Relaxed structures from a DFT study of HCl adsorbed on TiN(111), with a full layer of NH in the places of the next N

They can include metastable forms and reference structures, such as a clean host or a free molecule. Learned potentials proposed many of the starting structures, and made any amorphous part.

A slab (ClH13N48O12Ti48), relaxed in r2SCAN+rVV10 with the first 48 atoms held:
122
Lattice="10.3475 0 0 -5.1737 8.9612 0 0 0 27" pbc="T T F"
O 1.725 0 5
O 6.898 0 5
O -0.862 1.494 5
O 4.311 1.494 5
O 1.725 2.987 5
O 6.898 2.987 5
O -0.862 4.481 5
O 4.311 4.481 5
O -3.449 5.974 5
O 1.725 5.974 5
O -0.862 7.468 5
O 4.311 7.468 5
Ti 3.449 0 5.95
Ti 8.623 0 5.95
Ti 0.862 1.494 5.95
Ti 6.036 1.494 5.95
Ti -1.725 2.987 5.95
Ti 3.449 2.987 5.95
Ti 0.862 4.481 5.95
Ti 6.036 4.481 5.95
Ti -1.725 5.974 5.95
Ti 3.449 5.974 5.95
Ti -4.311 7.468 5.95
Ti 0.862 7.468 5.95
N 0 0 7.17
N 5.174 0 7.17
N 2.587 1.494 7.17
N 7.761 1.494 7.17
N 0 2.987 7.17
N 5.174 2.987 7.17
N -2.587 4.481 7.17
N 2.587 4.481 7.17
N 0 5.974 7.17
N 5.174 5.974 7.17
N -2.587 7.468 7.17
N 2.587 7.468 7.17
Ti 1.725 0 8.389
Ti 6.898 0 8.389
Ti -0.862 1.494 8.389
Ti 4.311 1.494 8.389
Ti 1.725 2.987 8.389
Ti 6.898 2.987 8.389
Ti -0.862 4.481 8.389
Ti 4.311 4.481 8.389
Ti -3.449 5.974 8.389
Ti 1.725 5.974 8.389
Ti -0.862 7.468 8.389
Ti 4.311 7.468 8.389
N 3.447 0.002 9.613
N 0.862 1.495 9.609
N 6.035 1.494 9.611
N -1.724 2.988 9.609
N 3.454 2.987 9.611
N 0.863 4.482 9.612
N 6.039 4.481 9.613
N -1.727 5.979 9.611
N 3.451 5.972 9.611
N -4.311 7.467 9.611
N 0.859 7.468 9.611
N 3.446 8.955 9.61
Ti 0 0.003 10.827
Ti 5.172 0.002 10.831
Ti 2.582 1.505 10.839
Ti 7.763 1.495 10.827
Ti 0.002 2.99 10.825
Ti 5.181 2.986 10.842
Ti -2.575 4.482 10.84
Ti 2.593 4.474 10.835
Ti -0.009 5.976 10.836
Ti 5.175 5.974 10.83
Ti -2.591 7.474 10.843
Ti 2.578 7.453 10.835
N 6.896 0 12.045
N -0.856 1.505 12.04
N 4.313 7.466 12.045
N 1.727 0.001 12.052
N 4.314 1.494 12.057
N 1.724 2.985 12.053
N 6.898 2.989 12.052
N -0.864 4.479 12.054
N 4.31 4.482 12.057
N -3.45 5.977 12.057
N 1.72 5.966 12.053
N -0.861 7.467 12.058
Ti 0.886 4.521 13.217
Ti 3.461 0.008 13.295
Ti 8.626 0.006 13.261
Ti 0.887 1.465 13.265
Ti 6.056 1.497 13.307
Ti 3.453 2.992 13.303
Ti 8.587 2.994 13.264
Ti 6.037 4.495 13.295
Ti -1.723 5.98 13.305
Ti 3.452 5.981 13.298
Ti -4.319 7.487 13.307
Ti 0.866 7.474 13.298
N 10.345 0 14.326
N 7.762 1.491 14.326
N 2.59 7.473 14.348
N 2.592 1.494 14.354
N 5.174 2.991 14.356
N -2.589 4.484 14.354
N 2.572 4.477 14.356
N 0.004 5.959 14.356
N 5.168 5.979 14.361
N -2.584 7.47 14.356
N 0.007 8.959 14.361
N -0.055 2.891 14.544
H 0.366 3.613 15.137
H 10.195 0.141 15.343
H 7.957 1.432 15.343
H -0.414 2.274 15.324
H 5.203 0.011 15.376
H 2.495 1.486 15.365
H 5.203 2.965 15.371
H 7.799 4.396 15.365
H 2.599 4.512 15.37
H 0.023 5.998 15.37
H 5.17 6.005 15.376
H -2.622 7.483 15.371
H 2.649 7.576 15.358
Cl 9.346 1.257 17.013

A slab (ClH13N48O12Ti48), relaxed in r2SCAN+rVV10 with the first 48 atoms held:
122
Lattice="10.3475 0 0 -5.1737 8.9612 0 0 0 27" pbc="T T F"
O 1.725 0 5
O 6.898 0 5
O -0.862 1.494 5
O 4.311 1.494 5
O 1.725 2.987 5
O 6.898 2.987 5
O -0.862 4.481 5
O 4.311 4.481 5
O -3.449 5.974 5
O 1.725 5.974 5
O -0.862 7.468 5
O 4.311 7.468 5
Ti 3.449 0 5.95
Ti 8.623 0 5.95
Ti 0.862 1.494 5.95
Ti 6.036 1.494 5.95
Ti -1.725 2.987 5.95
Ti 3.449 2.987 5.95
Ti 0.862 4.481 5.95
Ti 6.036 4.481 5.95
Ti -1.725 5.974 5.95
Ti 3.449 5.974 5.95
Ti -4.311 7.468 5.95
Ti 0.862 7.468 5.95
N 0 0 7.17
N 5.174 0 7.17
N 2.587 1.494 7.17
N 7.761 1.494 7.17
N 0 2.987 7.17
N 5.174 2.987 7.17
N -2.587 4.481 7.17
N 2.587 4.481 7.17
N 0 5.974 7.17
N 5.174 5.974 7.17
N -2.587 7.468 7.17
N 2.587 7.468 7.17
Ti 1.725 0 8.389
Ti 6.898 0 8.389
Ti -0.862 1.494 8.389
Ti 4.311 1.494 8.389
Ti 1.725 2.987 8.389
Ti 6.898 2.987 8.389
Ti -0.862 4.481 8.389
Ti 4.311 4.481 8.389
Ti -3.449 5.974 8.389
Ti 1.725 5.974 8.389
Ti -0.862 7.468 8.389
Ti 4.311 7.468 8.389
N 3.457 0 9.61
N 8.622 0 9.611
N 0.862 1.494 9.61
N 6.037 1.496 9.61
N -1.728 2.992 9.611
N 3.45 2.988 9.61
N 0.861 4.479 9.614
N 6.035 4.484 9.613
N -1.724 5.974 9.611
N 3.447 5.97 9.61
N -4.313 7.468 9.609
N 0.864 7.466 9.61
Ti -0.002 0.002 10.826
Ti 5.193 0.001 10.836
Ti 2.586 1.494 10.826
Ti 7.764 1.502 10.836
Ti -0.006 2.979 10.838
Ti 5.175 2.989 10.83
Ti -2.589 4.488 10.842
Ti 2.585 4.476 10.841
Ti 0.001 5.973 10.83
Ti 5.166 5.985 10.839
Ti -2.588 7.469 10.826
Ti 2.592 7.461 10.837
N 1.713 0 12.039
N 4.311 1.496 12.044
N -0.862 7.465 12.045
N 6.909 0.001 12.054
N -0.859 1.495 12.053
N 1.724 2.989 12.051
N 6.898 2.986 12.057
N -0.864 4.483 12.056
N 4.309 4.479 12.056
N 1.724 5.976 12.057
N 6.897 5.973 12.052
N 4.315 7.468 12.054
Ti 8.583 0.001 13.218
Ti 3.449 0.005 13.261
Ti 0.879 1.534 13.266
Ti 6.038 1.496 13.299
Ti -1.724 2.993 13.303
Ti 3.444 2.977 13.305
Ti 0.856 4.492 13.295
Ti 6.03 4.478 13.295
Ti -1.731 5.995 13.308
Ti 3.449 5.976 13.303
Ti 6.05 7.435 13.264
Ti 0.863 7.473 13.298
N 5.168 0.001 14.347
N 2.587 1.492 14.325
N -2.587 7.471 14.326
N 7.772 1.484 14.356
N -0.002 2.993 14.354
N 5.173 2.98 14.36
N 2.584 4.481 14.356
N 7.758 4.481 14.355
N -0.002 5.982 14.36
N 5.172 5.97 14.354
N 2.598 7.478 14.356
N 0.105 0.002 14.54
H 9.621 0.002 15.14
H 2.53 1.294 15.341
H -2.646 7.663 15.343
H -4.352 8.96 15.321
H 7.723 1.484 15.37
H 0.042 2.906 15.366
H 5.136 2.961 15.374
H 2.578 4.433 15.37
H -2.594 4.51 15.37
H -0.037 5.986 15.375
H 5.216 6.041 15.367
H 2.545 7.465 15.37
H -0.139 8.955 15.356
Cl 1.975 0 17.009

A slab (ClH13N48O12Ti48), relaxed in r2SCAN+rVV10 with the first 48 atoms held:
122
Lattice="10.3475 0 0 -5.1737 8.9612 0 0 0 27" pbc="T T F"
O 1.725 0 5
O 6.898 0 5
O -0.862 1.494 5
O 4.311 1.494 5
O 1.725 2.987 5
O 6.898 2.987 5
O -0.862 4.481 5
O 4.311 4.481 5
O -3.449 5.974 5
O 1.725 5.974 5
O -0.862 7.468 5
O 4.311 7.468 5
Ti 3.449 0 5.95
Ti 8.623 0 5.95
Ti 0.862 1.494 5.95
Ti 6.036 1.494 5.95
Ti -1.725 2.987 5.95
Ti 3.449 2.987 5.95
Ti 0.862 4.481 5.95
Ti 6.036 4.481 5.95
Ti -1.725 5.974 5.95
Ti 3.449 5.974 5.95
Ti -4.311 7.468 5.95
Ti 0.862 7.468 5.95
N 0 0 7.17
N 5.174 0 7.17
N 2.587 1.494 7.17
N 7.761 1.494 7.17
N 0 2.987 7.17
N 5.174 2.987 7.17
N -2.587 4.481 7.17
N 2.587 4.481 7.17
N 0 5.974 7.17
N 5.174 5.974 7.17
N -2.587 7.468 7.17
N 2.587 7.468 7.17
Ti 1.725 0 8.389
Ti 6.898 0 8.389
Ti -0.862 1.494 8.389
Ti 4.311 1.494 8.389
Ti 1.725 2.987 8.389
Ti 6.898 2.987 8.389
Ti -0.862 4.481 8.389
Ti 4.311 4.481 8.389
Ti -3.449 5.974 8.389
Ti 1.725 5.974 8.389
Ti -0.862 7.468 8.389
Ti 4.311 7.468 8.389
N 3.45 0.003 9.611
N 8.624 0 9.61
N 0.861 1.502 9.609
N 6.036 1.491 9.613
N 3.448 2.989 9.613
N 8.622 2.986 9.611
N 0.862 4.483 9.612
N 6.035 4.474 9.607
N -1.724 5.973 9.611
N 3.451 5.975 9.61
N -4.309 7.468 9.607
N 0.868 7.468 9.615
Ti 0.009 0.008 10.823
Ti 2.584 1.494 10.838
Ti 7.761 1.488 10.83
Ti -0.006 2.999 10.843
Ti 5.17 2.98 10.841
Ti 2.587 4.488 10.83
Ti 7.756 4.482 10.836
Ti -0.001 5.98 10.839
Ti 5.185 5.966 10.825
Ti -2.579 7.469 10.823
Ti 2.597 7.468 10.839
Ti -0.002 8.957 10.841
N 1.73 0.001 12.044
N -3.447 5.972 12.041
N 4.323 7.467 12.042
N 4.311 1.498 12.053
N 9.483 1.492 12.053
N 1.722 2.986 12.054
N 6.896 2.989 12.054
N -0.867 4.481 12.053
N 4.309 4.482 12.054
N 1.725 5.976 12.057
N -0.867 7.47 12.06
N 1.726 8.959 12.057
Ti -1.725 5.934 13.242
Ti 5.998 7.463 13.21
Ti 3.454 0.043 13.263
Ti 8.631 0.012 13.304
Ti 0.849 1.486 13.304
Ti 6.035 1.499 13.291
Ti 3.44 2.988 13.296
Ti 8.613 2.995 13.298
Ti 0.861 4.484 13.289
Ti 6.023 4.493 13.306
Ti 3.456 5.971 13.306
Ti 0.867 7.472 13.305
N 5.174 5.983 14.331
N 5.177 8.95 14.322
N 5.169 0.001 14.356
N 2.577 1.499 14.355
N 7.756 1.493 14.357
N -0.005 2.989 14.353
N 5.168 2.986 14.354
N 2.578 4.483 14.358
N 7.752 4.481 14.355
N -0.015 5.98 14.359
N 2.593 7.469 14.359
N -2.546 7.5 14.525
H -1.721 7.293 15.091
H 5.26 6.202 15.341
H -3.255 7.574 15.303
H 5.25 8.73 15.336
H 5.168 0.035 15.371
H 2.537 1.407 15.366
H 7.779 1.469 15.372
H -0.001 2.939 15.367
H 5.167 3.013 15.369
H 2.607 4.484 15.373
H 7.715 4.547 15.369
H 0.032 5.891 15.37
H 2.681 7.464 15.372
Cl 5.873 7.535 17.002

A slab (ClH13N48O12Ti48), relaxed in r2SCAN+rVV10 with the first 48 atoms held:
122
Lattice="10.3475 0 0 -5.1737 8.9612 0 0 0 27" pbc="T T F"
O 1.725 0 5
O 6.898 0 5
O -0.862 1.494 5
O 4.311 1.494 5
O 1.725 2.987 5
O 6.898 2.987 5
O -0.862 4.481 5
O 4.311 4.481 5
O -3.449 5.974 5
O 1.725 5.974 5
O -0.862 7.468 5
O 4.311 7.468 5
Ti 3.449 0 5.95
Ti 8.623 0 5.95
Ti 0.862 1.494 5.95
Ti 6.036 1.494 5.95
Ti -1.725 2.987 5.95
Ti 3.449 2.987 5.95
Ti 0.862 4.481 5.95
Ti 6.036 4.481 5.95
Ti -1.725 5.974 5.95
Ti 3.449 5.974 5.95
Ti -4.311 7.468 5.95
Ti 0.862 7.468 5.95
N 0 0 7.17
N 5.174 0 7.17
N 2.587 1.494 7.17
N 7.761 1.494 7.17
N 0 2.987 7.17
N 5.174 2.987 7.17
N -2.587 4.481 7.17
N 2.587 4.481 7.17
N 0 5.974 7.17
N 5.174 5.974 7.17
N -2.587 7.468 7.17
N 2.587 7.468 7.17
Ti 1.725 0 8.389
Ti 6.898 0 8.389
Ti -0.862 1.494 8.389
Ti 4.311 1.494 8.389
Ti 1.725 2.987 8.389
Ti 6.898 2.987 8.389
Ti -0.862 4.481 8.389
Ti 4.311 4.481 8.389
Ti -3.449 5.974 8.389
Ti 1.725 5.974 8.389
Ti -0.862 7.468 8.389
Ti 4.311 7.468 8.389
N 3.45 0.001 9.609
N 8.628 0 9.611
N 0.865 1.493 9.614
N 6.037 1.495 9.612
N -1.723 2.985 9.611
N 3.446 2.992 9.611
N 0.863 4.48 9.611
N 6.033 4.481 9.611
N -1.728 5.968 9.61
N 3.447 5.977 9.614
N -4.312 7.468 9.611
N 0.862 7.469 9.609
Ti 0.007 -0.001 10.843
Ti 5.176 0.003 10.825
Ti 2.599 1.495 10.84
Ti 7.767 1.487 10.836
Ti 0.002 2.987 10.831
Ti 5.165 2.989 10.835
Ti 2.582 4.487 10.842
Ti 7.752 4.466 10.835
Ti 0 5.978 10.827
Ti 5.172 5.976 10.831
Ti -2.584 7.47 10.827
Ti 2.582 7.479 10.84
N -0.861 4.479 12.045
N 6.896 5.975 12.045
N -0.856 7.479 12.04
N 1.725 0.003 12.052
N -0.863 1.495 12.058
N 4.31 1.493 12.053
N 1.724 2.99 12.057
N 6.894 2.979 12.053
N 4.313 4.481 12.058
N 1.727 5.975 12.052
N 4.314 7.469 12.057
N 1.724 8.96 12.053
Ti 6.059 1.535 13.217
Ti 3.413 0.008 13.265
Ti 8.627 0.005 13.305
Ti 0.863 1.508 13.296
Ti -1.722 2.993 13.298
Ti 3.451 2.994 13.304
Ti 0.855 4.5 13.308
Ti 6.04 4.487 13.299
Ti -1.722 5.98 13.261
Ti 3.461 5.983 13.296
Ti 0.886 7.44 13.265
Ti -4.291 7.472 13.308
N -2.584 4.486 14.348
N -0.003 5.975 14.326
N -2.585 7.466 14.326
N 0.001 0.004 14.357
N 2.584 1.498 14.354
N 7.746 1.49 14.357
N -0.005 2.993 14.361
N 5.178 2.973 14.356
N 2.59 4.484 14.357
N 5.181 5.973 14.361
N 2.592 7.468 14.354
N -0.053 8.865 14.543
H 5.549 0.625 15.134
H -0.152 6.116 15.343
H -2.39 7.408 15.343
H -0.415 8.253 15.328
H 2.626 1.41 15.366
H 7.771 1.526 15.371
H -0.005 3.018 15.376
H 5.195 3.009 15.371
H 2.552 4.496 15.371
H -2.525 4.588 15.359
H 5.202 5.985 15.376
H 2.495 7.46 15.366
H -5.143 8.939 15.371
Cl -0.996 7.244 17.01

A slab (ClH13N48O12Ti48), relaxed in rev-vdW-DF2 with the first 48 atoms held:
122
Lattice="10.362 0 0 -5.181 8.9737 0 0 0 27.0378" pbc="T T F"
O 1.727 0 5.007
O 6.908 0 5.007
O -0.863 1.496 5.007
O 4.317 1.496 5.007
O 1.727 2.991 5.007
O 6.908 2.991 5.007
O -0.863 4.487 5.007
O 4.317 4.487 5.007
O -3.454 5.982 5.007
O 1.727 5.982 5.007
O -0.863 7.479 5.007
O 4.317 7.479 5.007
Ti 3.454 0 5.958
Ti 8.635 0 5.958
Ti 0.863 1.496 5.958
Ti 6.045 1.496 5.958
Ti -1.727 2.991 5.958
Ti 3.454 2.991 5.958
Ti 0.863 4.487 5.958
Ti 6.045 4.487 5.958
Ti -1.727 5.982 5.958
Ti 3.454 5.982 5.958
Ti -4.317 7.479 5.958
Ti 0.863 7.479 5.958
N 0 0 7.18
N 5.181 0 7.18
N 2.591 1.496 7.18
N 7.772 1.496 7.18
N 0 2.991 7.18
N 5.181 2.991 7.18
N -2.591 4.487 7.18
N 2.591 4.487 7.18
N 0 5.982 7.18
N 5.181 5.982 7.18
N -2.591 7.479 7.18
N 2.591 7.479 7.18
Ti 1.727 0 8.401
Ti 6.908 0 8.401
Ti -0.863 1.496 8.401
Ti 4.317 1.496 8.401
Ti 1.727 2.991 8.401
Ti 6.908 2.991 8.401
Ti -0.863 4.487 8.401
Ti 4.317 4.487 8.401
Ti -3.454 5.982 8.401
Ti 1.727 5.982 8.401
Ti -0.863 7.479 8.401
Ti 4.317 7.479 8.401
N 3.454 0 9.623
N 8.629 0.005 9.623
N 0.863 1.496 9.623
N 6.043 1.498 9.625
N -1.725 2.992 9.624
N 3.452 2.989 9.627
N 0.867 4.487 9.626
N 6.045 4.486 9.623
N -1.72 5.981 9.621
N 3.452 5.983 9.624
N 0.863 7.48 9.625
N 6.044 7.477 9.621
Ti 5.176 0.004 10.846
Ti 0.006 2.99 10.846
Ti 5.178 5.979 10.839
Ti -2.585 7.468 10.839
Ti 5.17 8.973 10.839
Ti 2.588 1.491 10.853
Ti 7.766 1.507 10.858
Ti 5.178 2.997 10.855
Ti -2.587 4.492 10.851
Ti 2.597 4.487 10.859
Ti 0.01 5.984 10.857
Ti 2.593 7.482 10.855
N 6.911 0.003 12.07
N -0.861 1.497 12.068
N 4.316 1.497 12.073
N 1.728 2.989 12.073
N 6.911 2.997 12.069
N -0.863 4.491 12.07
N 4.32 4.493 12.078
N -3.451 5.98 12.057
N 1.725 5.986 12.07
N -0.863 7.482 12.069
N 4.315 7.475 12.061
N -3.458 8.964 12.056
Ti -4.29 7.511 13.228
Ti 8.658 0.01 13.32
Ti 0.858 1.499 13.314
Ti 6.051 1.499 13.303
Ti -1.722 3.005 13.312
Ti 3.454 2.991 13.319
Ti 0.865 4.494 13.306
Ti 6.084 4.468 13.259
Ti -1.727 6.005 13.32
Ti 3.42 6.002 13.281
Ti 0.874 7.49 13.31
Ti -1.72 8.97 13.318
N -5.171 8.965 14.348
N 5.185 0.009 14.384
N 2.588 1.49 14.385
N 7.773 1.502 14.379
N 0.003 2.995 14.383
N 5.185 3.007 14.386
N -2.587 4.495 14.381
N 2.592 4.492 14.382
N 0.004 5.987 14.38
N -2.599 7.483 14.355
N 2.591 7.489 14.381
N 5.131 5.965 14.554
H 4.909 5.128 15.115
H 5.418 6.618 15.343
H 2.535 1.407 15.407
H 7.801 1.468 15.403
H 5.228 2.909 15.405
H 0.002 2.957 15.407
H 2.552 4.502 15.406
H 7.729 4.549 15.404
H -0.033 5.996 15.404
H -2.842 7.52 15.374
H 2.672 7.473 15.403
H -5.017 8.794 15.374
H -0.025 8.954 15.407
Cl -4.276 7.671 17.038

A slab (ClH13N48O12Ti48), relaxed in vdW-DF2 with the first 48 atoms held:
122
Lattice="10.6041 0 0 -5.3021 9.1834 0 0 0 27.6696" pbc="T T F"
O 1.768 0 5.124
O 7.069 0 5.124
O -0.883 1.531 5.124
O 4.418 1.531 5.124
O 1.768 3.061 5.124
O 7.069 3.061 5.124
O -0.883 4.592 5.124
O 4.418 4.592 5.124
O -3.535 6.122 5.124
O 1.768 6.122 5.124
O -0.883 7.653 5.124
O 4.418 7.653 5.124
Ti 3.534 0 6.098
Ti 8.837 0 6.098
Ti 0.883 1.531 6.098
Ti 6.186 1.531 6.098
Ti -1.768 3.061 6.098
Ti 3.534 3.061 6.098
Ti 0.883 4.592 6.098
Ti 6.186 4.592 6.098
Ti -1.768 6.122 6.098
Ti 3.534 6.122 6.098
Ti -4.418 7.653 6.098
Ti 0.883 7.653 6.098
N 0 0 7.348
N 5.302 0 7.348
N 2.651 1.531 7.348
N 7.953 1.531 7.348
N 0 3.061 7.348
N 5.302 3.061 7.348
N -2.651 4.592 7.348
N 2.651 4.592 7.348
N 0 6.122 7.348
N 5.302 6.122 7.348
N -2.651 7.653 7.348
N 2.651 7.653 7.348
Ti 1.768 0 8.597
Ti 7.069 0 8.597
Ti -0.883 1.531 8.597
Ti 4.418 1.531 8.597
Ti 1.768 3.061 8.597
Ti 7.069 3.061 8.597
Ti -0.883 4.592 8.597
Ti 4.418 4.592 8.597
Ti -3.535 6.122 8.597
Ti 1.768 6.122 8.597
Ti -0.883 7.653 8.597
Ti 4.418 7.653 8.597
N 3.534 0 9.848
N 8.838 0 9.848
N 0.884 1.53 9.848
N 6.186 1.531 9.847
N -1.767 3.062 9.846
N 3.535 3.061 9.846
N 0.884 4.592 9.847
N 6.186 4.593 9.848
N -1.768 6.123 9.848
N 3.536 6.123 9.848
N -4.418 7.653 9.849
N 0.884 7.653 9.846
Ti 5.306 0 11.1
Ti 2.652 1.533 11.104
Ti 7.954 1.536 11.1
Ti -0.003 3.065 11.1
Ti 5.299 3.06 11.1
Ti -2.649 4.592 11.103
Ti 2.651 4.589 11.099
Ti 0.004 6.126 11.1
Ti 5.305 6.127 11.108
Ti -2.654 7.654 11.108
Ti 2.65 7.654 11.104
Ti -5.3 9.182 11.108
N 7.068 0 12.345
N -0.885 1.533 12.343
N 4.419 1.532 12.345
N 1.768 3.062 12.345
N 7.07 3.06 12.344
N -0.883 4.591 12.345
N 4.417 4.59 12.342
N 1.766 6.123 12.344
N -0.881 7.653 12.343
N -3.537 6.126 12.352
N 4.422 7.653 12.352
N -3.537 9.18 12.353
Ti 3.534 0.009 13.606
Ti 0.892 1.535 13.605
Ti 6.187 1.534 13.612
Ti -1.762 3.058 13.622
Ti 3.54 3.071 13.623
Ti 0.885 4.595 13.611
Ti 6.194 4.593 13.604
Ti -1.767 6.119 13.605
Ti 3.531 6.13 13.604
Ti 0.878 7.656 13.623
Ti 3.532 9.182 13.605
Ti -4.417 7.656 13.653
N -0.004 0.006 14.702
N 5.3 0 14.694
N 2.653 1.535 14.691
N 7.955 1.529 14.694
N 0.001 3.059 14.694
N 5.303 3.064 14.694
N -2.649 4.588 14.691
N 2.653 4.594 14.694
N -0.002 6.123 14.694
N 5.298 6.115 14.701
N -2.644 7.653 14.702
N 2.647 7.653 14.69
H 5.297 0.005 15.714
H 10.526 0.131 15.71
H 2.646 1.522 15.71
H 7.945 1.52 15.714
H 0.006 3.059 15.714
H 5.309 3.055 15.714
H 2.642 4.595 15.713
H 7.947 4.593 15.71
H 5.216 5.974 15.707
H -0.006 6.109 15.714
H 2.654 7.648 15.71
H -2.499 7.65 15.71
H 6.165 7.616 16.609
Cl 6.161 7.611 17.912

A slab (ClH13N48O12Ti48), relaxed in rev-vdW-DF2 with the first 48 atoms held:
122
Lattice="10.362 0 0 -5.181 8.9737 0 0 0 27.0378" pbc="T T F"
O 1.727 0 5.007
O 6.908 0 5.007
O -0.863 1.496 5.007
O 4.317 1.496 5.007
O 1.727 2.991 5.007
O 6.908 2.991 5.007
O -0.863 4.487 5.007
O 4.317 4.487 5.007
O -3.454 5.982 5.007
O 1.727 5.982 5.007
O -0.863 7.479 5.007
O 4.317 7.479 5.007
Ti 3.454 0 5.958
Ti 8.635 0 5.958
Ti 0.863 1.496 5.958
Ti 6.045 1.496 5.958
Ti -1.727 2.991 5.958
Ti 3.454 2.991 5.958
Ti 0.863 4.487 5.958
Ti 6.045 4.487 5.958
Ti -1.727 5.982 5.958
Ti 3.454 5.982 5.958
Ti -4.317 7.479 5.958
Ti 0.863 7.479 5.958
N 0 0 7.18
N 5.181 0 7.18
N 2.591 1.496 7.18
N 7.772 1.496 7.18
N 0 2.991 7.18
N 5.181 2.991 7.18
N -2.591 4.487 7.18
N 2.591 4.487 7.18
N 0 5.982 7.18
N 5.181 5.982 7.18
N -2.591 7.479 7.18
N 2.591 7.479 7.18
Ti 1.727 0 8.401
Ti 6.908 0 8.401
Ti -0.863 1.496 8.401
Ti 4.317 1.496 8.401
Ti 1.727 2.991 8.401
Ti 6.908 2.991 8.401
Ti -0.863 4.487 8.401
Ti 4.317 4.487 8.401
Ti -3.454 5.982 8.401
Ti 1.727 5.982 8.401
Ti -0.863 7.479 8.401
Ti 4.317 7.479 8.401
N 3.462 0 9.623
N 8.634 0.001 9.624
N 0.863 1.496 9.623
N 6.046 1.498 9.623
N -1.729 2.996 9.625
N 3.455 2.993 9.623
N 0.863 4.485 9.627
N 6.043 4.49 9.626
N -1.726 5.982 9.623
N 3.452 5.979 9.624
N -4.319 7.479 9.623
N 0.866 7.476 9.623
Ti -0.002 0.002 10.843
Ti 2.59 1.497 10.842
Ti 5.183 2.994 10.846
Ti 0.001 5.982 10.846
Ti -2.591 7.479 10.842
Ti 5.201 0.001 10.851
Ti 7.775 1.505 10.85
Ti -0.005 2.985 10.854
Ti -2.592 4.494 10.857
Ti 2.589 4.483 10.857
Ti 5.175 5.993 10.855
Ti 2.596 7.471 10.851
N 1.715 0.001 12.055
N 6.92 0.001 12.07
N -0.86 1.496 12.07
N 4.318 1.499 12.059
N 1.726 2.994 12.067
N 6.908 2.99 12.073
N -0.865 4.49 12.072
N 4.315 4.485 12.073
N 1.727 5.984 12.073
N 6.907 5.981 12.068
N -0.863 7.476 12.06
N 4.321 7.48 12.07
Ti 8.592 0.001 13.237
Ti 3.453 0.004 13.27
Ti 0.882 1.535 13.284
Ti 6.043 1.497 13.312
Ti -1.727 2.996 13.315
Ti 3.448 2.98 13.32
Ti 0.858 4.497 13.309
Ti 6.039 4.484 13.309
Ti -1.734 6.002 13.322
Ti 3.453 5.985 13.316
Ti 6.06 7.447 13.283
Ti 0.861 7.482 13.311
N -2.59 7.481 14.35
N 5.175 0 14.372
N 2.591 1.493 14.351
N 7.782 1.485 14.382
N -0.003 2.997 14.38
N 5.181 2.983 14.386
N 2.588 4.489 14.382
N 7.769 4.486 14.381
N -0.001 5.991 14.386
N 5.18 5.978 14.38
N 2.601 7.489 14.382
N 0.111 0.002 14.57
H 9.624 0.011 15.162
H 2.542 1.29 15.377
H 7.723 1.488 15.405
H 0.038 2.919 15.402
H 5.148 2.967 15.409
H 2.583 4.446 15.406
H -2.597 4.515 15.405
H -0.035 5.996 15.41
H 5.222 6.044 15.402
H 2.544 7.478 15.405
H -2.64 7.674 15.378
H -4.354 8.963 15.362
H -0.138 8.969 15.39
Cl -3.16 8.96 17.045
